Relaxed surfaces of Cr2GeC (P63/mmc)

Miller indices refer to the conventional cell with roughly a = 3.0 Å, c = 12.1 Å. A slab's termination, or an adsorbate's site, needn't be the most stable one. Unless it was free, the lattice is the bulk crystal's, which may come from another functional.

A (10-12) slab (10 C, 20 Cr and 10 Ge atoms), relaxed in r2SCAN:
40
Lattice="3.0242 0 0 0 13.1289 0 0 0 26.3042" pbc="T T F"
Cr 0 9.087 7.331
Ge 0 6.643 7.909
Cr 1.512 4.479 8.139
C 1.512 9.868 8.321
C 0 3.196 8.459
Ge 0 12.985 8.778
Cr 1.512 1.928 8.917
Cr 0 10.517 9.499
Cr 1.512 8.279 9.598
Ge 1.512 5.796 10.339
Cr 0 3.61 10.495
C 1.512 2.328 10.829
C 0 8.915 10.762
Ge 1.512 12.091 11.028
Cr 0 1.058 11.228
Cr 0 7.295 11.951
Cr 1.512 9.543 11.952
Cr 1.512 2.664 12.828
Ge 0 4.787 12.792
C 1.512 7.903 13.149
C 0 1.338 13.15
Cr 1.512 0.015 13.473
Ge 0 11.02 13.508
Cr 1.512 6.264 14.348
Cr 0 8.511 14.349
Cr 0 1.62 15.073
Ge 1.512 3.716 15.275
C 1.512 0.351 15.471
C 0 6.891 15.538
Cr 0 12.197 15.804
Ge 1.512 10.011 15.959
Cr 1.512 7.528 16.702
Cr 0 5.291 16.802
Cr 1.512 0.75 17.384
Ge 0 2.823 17.523
C 0 12.611 17.842
C 1.512 5.941 17.979
Cr 1.512 11.327 18.161
Ge 0 9.165 18.39
Cr 0 6.721 18.97
